Relaxed crystal structures

Y5Pt4AuSnSb4 (I-4), relaxed in r2SCAN:
{"group": "I-4", "cell": {"a": 10.458, "c": 6.613}, "sites": [["Au", "2a", 0, 0, 0], ["Pt", "8g", 0.1988, 0.4002, 0.0025], ["Sn", "2c", 0, 0.5, 0.25], ["Sb", "8g", 0.2033, 0.8989, 0.2551], ["Y", "2d", 0, 0.5, 0.75], ["Y", "8g", 0.2038, 0.9004, 0.7485]]}

Y5Ni4AuSnSb4 (I-4), relaxed in r2SCAN:
{"group": "I-4", "cell": {"a": 10.15, "c": 6.414}, "sites": [["Au", "2a", 0, 0, 0], ["Ni", "8g", 0.2009, 0.3991, -0.0026], ["Sn", "2c", 0, 0.5, 0.25], ["Sb", "8g", 0.2071, 0.8976, 0.2601], ["Y", "2d", 0, 0.5, 0.75], ["Y", "8g", 0.2084, 0.9001, 0.7467]]}

Y4HgMo3O16 (P2/c), relaxed in r2SCAN:
{"group": "P2/c", "cell": {"a": 10.505, "b": 11.062, "c": 5.354, "beta": 87.84}, "sites": [["Y", "2e", 0, 0.1333, 0.25], ["Y", "2e", 0, 0.6088, 0.25], ["Y", "4g", 0.2433, 0.3806, 0.2626], ["Hg", "2f", 0.5, 0.115, 0.25], ["Mo", "4g", 0.2322, 0.1379, 0.6972], ["Mo", "2f", 0.5, 0.3794, 0.75], ["O", "4g", 0.3496, 0.0462, 0.8269], ["O", "4g", 0.1056, 0.2628, 0.4798], ["O", "4g", 0.1188, 0.0321, 0.5833], ["O", "4g", 0.1626, 0.2187, 0.9621], ["O", "4g", 0.3408, 0.2101, 0.4633], ["O", "4g", 0.134, 0.4817, -0.0034], ["O", "4g", 0.3833, 0.4625, 0.5821], ["O", "4g", 0.4118, 0.2928, 0.9703]]}

Y4CdMo3O16 (P2/c), relaxed in r2SCAN:
{"group": "P2/c", "cell": {"a": 10.401, "b": 10.996, "c": 5.335, "beta": 89.8}, "sites": [["Y", "2e", 0, 0.1337, 0.25], ["Y", "2e", 0, 0.6098, 0.25], ["Y", "4g", 0.245, 0.38, 0.2774], ["Cd", "2f", 0.5, 0.1181, 0.25], ["Mo", "4g", 0.2385, 0.1349, 0.7208], ["Mo", "2f", 0.5, 0.361, 0.75], ["O", "4g", 0.3575, 0.0422, 0.8638], ["O", "4g", 0.1063, 0.2621, 0.486], ["O", "4g", 0.1235, 0.0307, 0.5935], ["O", "4g", 0.1651, 0.217, 0.9756], ["O", "4g", 0.3467, 0.212, 0.5031], ["O", "4g", 0.1353, 0.4813, 0.0042], ["O", "4g", 0.3839, 0.4565, 0.6075], ["O", "4g", 0.4144, 0.2868, 0.9981]]}

Y5TaMo2O16 (P2/c), relaxed in r2SCAN:
{"group": "P2/c", "cell": {"a": 10.299, "b": 10.959, "c": 5.356, "beta": 92.24}, "sites": [["Y", "2e", 0, 0.1352, 0.25], ["Y", "2e", 0, 0.6087, 0.25], ["Y", "4g", 0.2549, 0.3866, 0.2816], ["Y", "2f", 0.5, 0.1265, 0.25], ["Mo", "4g", 0.2372, 0.1404, 0.7382], ["Ta", "2f", 0.5, 0.3478, 0.75], ["O", "4g", 0.3624, 0.0431, 0.8852], ["O", "4g", 0.1182, 0.2571, 0.4998], ["O", "4g", 0.126, 0.0298, 0.6121], ["O", "4g", 0.1572, 0.2152, 0.9876], ["O", "4g", 0.358, 0.2095, 0.53], ["O", "4g", 0.1321, 0.4826, 1.012], ["O", "4g", 0.3802, 0.455, 0.6116], ["O", "4g", 0.4058, 0.281, 1.0233]]}

Lu5Y5Ni4Pt4Cu2Pb2Sb8 (I-4), relaxed in r2SCAN:
{"group": "I-4", "cell": {"a": 14.385, "c": 12.873}, "sites": [["Lu", "2a", 0, 0, 0], ["Y", "2b", 0, 0, 0.5], ["Lu", "2c", 0, 0.5, 0.25], ["Y", "2d", 0, 0.5, 0.75], ["Lu", "8g", 0.3019, 0.1012, 0.0023], ["Y", "8g", 0.2012, 0.4017, -0.002], ["Y", "8g", 0.2005, 0.8985, 0.2545], ["Lu", "8g", 0.0943, 0.1987, 0.2505], ["Cu", "8g", 0.1485, 0.0496, 0.1273], ["Ni", "8g", 0.4483, 0.1489, 0.1251], ["Pt", "8g", 0.7508, 0.2562, 0.1289], ["Pt", "8g", 0.047, 0.3504, 0.1266], ["Ni", "8g", 0.3498, 0.4499, 0.1248], ["Sb", "4e", 0, 0, 0.2542], ["Sb", "4f", 0, 0.5, -0.0052], ["Pb", "8g", 0.1961, 0.9009, 0.0009], ["Sb", "8g", 0.4038, 0.3007, 0.0006], ["Sb", "8g", 0.3005, 0.0968, 0.2473], ["Sb", "8g", 0.299, 0.0995, 0.7459]]}

Lu5Y5Pt8Cu2Sn2Sb8 (I-4), relaxed in r2SCAN:
{"group": "I-4", "cell": {"a": 14.573, "c": 13.03}, "sites": [["Y", "2a", 0, 0, 0], ["Lu", "2b", 0, 0, 0.5], ["Lu", "2c", 0, 0.5, 0.25], ["Y", "2d", 0, 0.5, 0.75], ["Y", "8g", 0.2979, 0.0993, 0.0006], ["Lu", "8g", 0.1996, 0.3988, 0.0003], ["Y", "8g", 0.1995, 0.8996, 0.2481], ["Lu", "8g", 0.0991, 0.2001, 0.2484], ["Cu", "8g", 0.1481, 0.0509, 0.1244], ["Pt", "8g", 0.4513, 0.1512, 0.1232], ["Pt", "8g", 0.7488, 0.2518, 0.1253], ["Pt", "8g", 0.0512, 0.3495, 0.1265], ["Pt", "8g", 0.3489, 0.4511, 0.124], ["Sb", "4e", 0, 0, 0.2491], ["Sb", "4f", 0, 0.5, 0.0018], ["Sn", "8g", 0.199, 0.9003, -0.0009], ["Sb", "8g", 0.4004, 0.301, -0.0008], ["Sb", "8g", 0.2967, 0.0998, 0.2496], ["Sb", "8g", 0.3014, 0.0996, 0.7494]]}

Lu5Y5Ni4Pt4Au2Sn2Bi4Sb4 (I-4), relaxed in r2SCAN:
{"group": "I-4", "cell": {"a": 14.573, "c": 13.042}, "sites": [["Lu", "2a", 0, 0, 0], ["Y", "2b", 0, 0, 0.5], ["Lu", "2c", 0, 0.5, 0.25], ["Y", "2d", 0, 0.5, 0.75], ["Lu", "8g", 0.304, 0.1023, 0.0012], ["Y", "8g", 0.2001, 0.4037, -0.0027], ["Y", "8g", 0.2017, 0.9002, 0.2543], ["Lu", "8g", 0.0979, 0.201, 0.2506], ["Au", "8g", 0.15, 0.0515, 0.1212], ["Ni", "8g", 0.4498, 0.1457, 0.1276], ["Pt", "8g", 0.7492, 0.2481, 0.1263], ["Pt", "8g", 0.048, 0.3496, 0.1207], ["Ni", "8g", 0.3534, 0.4528, 0.1284], ["Sb", "4e", 0, 0, 0.2601], ["Sb", "4f", 0, 0.5, -0.0053], ["Sn", "8g", 0.2043, 0.8983, 0.0004], ["Bi", "8g", 0.4031, 0.3019, 0.0009], ["Sb", "8g", 0.3061, 0.0982, 0.2503], ["Bi", "8g", 0.2973, 0.0985, 0.7459]]}

Y5NbMo2O16 (P2/c), relaxed in r2SCAN:
{"group": "P2/c", "cell": {"a": 10.331, "b": 10.966, "c": 5.346, "beta": 91.85}, "sites": [["Y", "2e", 0, 0.1357, 0.25], ["Y", "2e", 0, 0.6089, 0.25], ["Y", "4g", 0.2529, 0.3854, 0.2808], ["Y", "2f", 0.5, 0.1271, 0.25], ["Mo", "4g", 0.2378, 0.1392, 0.7363], ["Nb", "2f", 0.5, 0.3522, 0.75], ["O", "4g", 0.3631, 0.0437, 0.8843], ["O", "4g", 0.1154, 0.2576, 0.4983], ["O", "4g", 0.1266, 0.0293, 0.6104], ["O", "4g", 0.159, 0.2155, 0.9863], ["O", "4g", 0.3542, 0.2089, 0.5229], ["O", "4g", 0.1323, 0.4823, 0.0108], ["O", "4g", 0.3798, 0.4559, 0.6084], ["O", "4g", 0.4077, 0.2815, 0.021]]}

Y5NbMo2O16 (P2/c), relaxed in PBEsol:
{"group": "P2/c", "cell": {"a": 10.247, "b": 10.888, "c": 5.316, "beta": 92.59}, "sites": [["Y", "2e", 0, 0.1343, 0.25], ["Y", "2e", 0, 0.6092, 0.25], ["Y", "4g", 0.2535, 0.3854, 0.2805], ["Y", "2f", 0.5, 0.1256, 0.25], ["Mo", "4g", 0.2381, 0.1423, 0.7394], ["Nb", "2f", 0.5, 0.3496, 0.75], ["O", "4g", 0.3642, 0.0434, 0.8855], ["O", "4g", 0.118, 0.2575, 0.501], ["O", "4g", 0.1266, 0.0297, 0.6137], ["O", "4g", 0.1561, 0.2169, 0.9909], ["O", "4g", 0.3573, 0.2099, 0.5239], ["O", "4g", 0.1319, 0.4845, 0.0108], ["O", "4g", 0.3804, 0.4569, 0.6071], ["O", "4g", 0.4037, 0.28, 0.0189]]}

Y9CdTaMo5O32 (P2), relaxed in PBEsol:
{"group": "P2", "cell": {"a": 10.26, "b": 10.892, "c": 5.318, "beta": 91.79}, "sites": [["Y", "1a", 0, 0.1337, 0], ["Y", "1b", 0, 0.8664, 0.5], ["Y", "1a", 0, 0.607, 0], ["Y", "1b", 0, 0.3879, 0.5], ["Y", "2e", 0.2501, 0.3827, 0.0278], ["Y", "2e", 0.2526, 0.6156, 0.5362], ["Cd", "1c", 0.5, 0.1159, 0], ["Y", "1d", 0.5, 0.8724, 0.5], ["Mo", "2e", 0.2385, 0.1383, 0.4794], ["Mo", "2e", 0.2357, 0.858, 0.9869], ["Mo", "1d", 0.5, 0.3501, 0.5], ["Ta", "1c", 0.5, 0.6494, 0], ["O", "2e", 0.3591, 0.0374, 0.6218], ["O", "2e", 0.3609, 0.9514, 0.1366], ["O", "2e", 0.1125, 0.259, 0.2445], ["O", "2e", 0.1173, 0.7407, 0.7485], ["O", "2e", 0.1229, 0.0295, 0.3525], ["O", "2e", 0.1253, 0.9691, 0.8558], ["O", "2e", 0.1619, 0.2166, 0.7352], ["O", "2e", 0.1552, 0.7818, 0.2389], ["O", "2e", 0.3525, 0.2107, 0.2647], ["O", "2e", 0.3588, 0.7859, 0.7803], ["O", "2e", 0.1303, 0.4823, 0.7603], ["O", "2e", 0.1364, 0.5157, 0.2596], ["O", "2e", 0.3847, 0.4518, 0.3599], ["O", "2e", 0.38, 0.54, 0.8601], ["O", "2e", 0.4095, 0.2799, 0.7494], ["O", "2e", 0.4055, 0.7141, 0.2782]]}

Y9HgTaMo5O32 (P2), relaxed in PBEsol:
{"group": "P2", "cell": {"a": 10.274, "b": 10.908, "c": 5.329, "beta": 91.59}, "sites": [["Y", "1a", 0, 0.1337, 0], ["Y", "1b", 0, 0.8671, 0.5], ["Y", "1a", 0, 0.607, 0], ["Y", "1b", 0, 0.3888, 0.5], ["Y", "2e", 0.2503, 0.3836, 0.0269], ["Y", "2e", 0.2528, 0.6159, 0.535], ["Hg", "1c", 0.5, 0.1139, 0], ["Y", "1d", 0.5, 0.8722, 0.5], ["Mo", "2e", 0.2366, 0.1395, 0.4754], ["Mo", "2e", 0.2339, 0.8572, 0.984], ["Mo", "1d", 0.5, 0.3531, 0.5], ["Ta", "1c", 0.5, 0.6494, 0], ["O", "2e", 0.3559, 0.0366, 0.6108], ["O", "2e", 0.3586, 0.9497, 0.1356], ["O", "2e", 0.1124, 0.2599, 0.2435], ["O", "2e", 0.1173, 0.7407, 0.7475], ["O", "2e", 0.1208, 0.0308, 0.3495], ["O", "2e", 0.1245, 0.9689, 0.8539], ["O", "2e", 0.1612, 0.2165, 0.7341], ["O", "2e", 0.1541, 0.7814, 0.2375], ["O", "2e", 0.352, 0.2132, 0.2627], ["O", "2e", 0.3584, 0.7859, 0.7791], ["O", "2e", 0.1303, 0.4826, 0.7598], ["O", "2e", 0.1363, 0.5161, 0.2593], ["O", "2e", 0.3851, 0.4539, 0.3569], ["O", "2e", 0.3799, 0.5408, 0.8593], ["O", "2e", 0.4075, 0.2823, 0.7447], ["O", "2e", 0.4059, 0.7144, 0.278]]}

Y9HgTaW5O32 (P2), relaxed in PBEsol:
{"group": "P2", "cell": {"a": 10.191, "b": 10.921, "c": 5.34, "beta": 93.36}, "sites": [["Y", "1a", 0, 0.1325, 0], ["Y", "1b", 0, 0.8735, 0.5], ["Y", "1a", 0, 0.6101, 0], ["Y", "1b", 0, 0.3908, 0.5], ["Y", "2e", 0.2535, 0.3878, 0.0247], ["Y", "2e", 0.2535, 0.6189, 0.531], ["Hg", "1c", 0.5, 0.1149, 0], ["Y", "1d", 0.5, 0.8814, 0.5], ["W", "2e", 0.2384, 0.1511, 0.4855], ["W", "2e", 0.2362, 0.8537, 0.9929], ["W", "1d", 0.5, 0.3493, 0.5], ["Ta", "1c", 0.5, 0.6571, 0], ["O", "2e", 0.3583, 0.0428, 0.6212], ["O", "2e", 0.3594, 0.9538, 0.1467], ["O", "2e", 0.1219, 0.2624, 0.2511], ["O", "2e", 0.1227, 0.7424, 0.7556], ["O", "2e", 0.1223, 0.0375, 0.3596], ["O", "2e", 0.1247, 0.9687, 0.8634], ["O", "2e", 0.153, 0.2195, 0.744], ["O", "2e", 0.1492, 0.7835, 0.2471], ["O", "2e", 0.3645, 0.2194, 0.2742], ["O", "2e", 0.3639, 0.7915, 0.7801], ["O", "2e", 0.1301, 0.4878, 0.7582], ["O", "2e", 0.136, 0.5155, 0.2584], ["O", "2e", 0.3891, 0.4582, 0.3527], ["O", "2e", 0.3806, 0.5458, 0.8566], ["O", "2e", 0.3935, 0.2865, 0.7376], ["O", "2e", 0.3977, 0.7205, 0.2669]]}

Y9HgTaWMo4O32 (P2), relaxed in PBEsol:
{"group": "P2", "cell": {"a": 10.249, "b": 10.904, "c": 5.337, "beta": 92.05}, "sites": [["Y", "1a", 0, 0.1337, 0], ["Y", "1b", 0, 0.868, 0.5], ["Y", "1a", 0, 0.6078, 0], ["Y", "1b", 0, 0.3898, 0.5], ["Y", "2e", 0.2523, 0.3854, 0.0294], ["Y", "2e", 0.2537, 0.6164, 0.5353], ["Hg", "1c", 0.5, 0.1158, 0], ["Y", "1d", 0.5, 0.8744, 0.5], ["Mo", "2e", 0.2356, 0.142, 0.4803], ["Mo", "2e", 0.2343, 0.8576, 0.986], ["W", "1d", 0.5, 0.3485, 0.5], ["Ta", "1c", 0.5, 0.653, 0], ["O", "2e", 0.3553, 0.0379, 0.6138], ["O", "2e", 0.3585, 0.9521, 0.1372], ["O", "2e", 0.1157, 0.2599, 0.2456], ["O", "2e", 0.1182, 0.7413, 0.7485], ["O", "2e", 0.1206, 0.0324, 0.3516], ["O", "2e", 0.124, 0.9691, 0.8558], ["O", "2e", 0.1585, 0.2166, 0.7378], ["O", "2e", 0.1535, 0.7825, 0.2385], ["O", "2e", 0.3572, 0.2171, 0.2788], ["O", "2e", 0.3595, 0.7881, 0.7807], ["O", "2e", 0.1306, 0.4832, 0.7611], ["O", "2e", 0.1357, 0.5165, 0.261], ["O", "2e", 0.3859, 0.4549, 0.3617], ["O", "2e", 0.3795, 0.5434, 0.8623], ["O", "2e", 0.4053, 0.2843, 0.7548], ["O", "2e", 0.405, 0.7167, 0.2777]]}

Y9HgTaMo5O32 (P2), relaxed in r2SCAN:
{"group": "P2", "cell": {"a": 10.362, "b": 10.986, "c": 5.353, "beta": 90.95}, "sites": [["Y", "1a", 0, 0.135, 0], ["Y", "1b", 0, 0.8662, 0.5], ["Y", "1a", 0, 0.6074, 0], ["Y", "1b", 0, 0.3893, 0.5], ["Y", "2e", 0.2487, 0.3837, 0.0263], ["Y", "2e", 0.2517, 0.6164, 0.5342], ["Hg", "1c", 0.5, 0.1151, 0], ["Y", "1d", 0.5, 0.8708, 0.5], ["Mo", "2e", 0.2373, 0.1365, 0.4728], ["Mo", "2e", 0.2343, 0.8596, 0.9813], ["Mo", "1d", 0.5, 0.3577, 0.5], ["Ta", "1c", 0.5, 0.6467, 0], ["O", "2e", 0.3562, 0.0369, 0.6098], ["O", "2e", 0.3579, 0.9496, 0.1326], ["O", "2e", 0.1094, 0.2608, 0.2404], ["O", "2e", 0.115, 0.7409, 0.7452], ["O", "2e", 0.1213, 0.0307, 0.3485], ["O", "2e", 0.1252, 0.9691, 0.8524], ["O", "2e", 0.1644, 0.2155, 0.729], ["O", "2e", 0.1565, 0.7828, 0.2335], ["O", "2e", 0.3476, 0.2108, 0.2568], ["O", "2e", 0.3553, 0.7864, 0.7764], ["O", "2e", 0.1309, 0.4816, 0.7589], ["O", "2e", 0.1364, 0.5181, 0.2583], ["O", "2e", 0.384, 0.454, 0.3566], ["O", "2e", 0.3804, 0.5413, 0.8587], ["O", "2e", 0.4115, 0.2841, 0.7428], ["O", "2e", 0.4085, 0.7138, 0.2767]]}
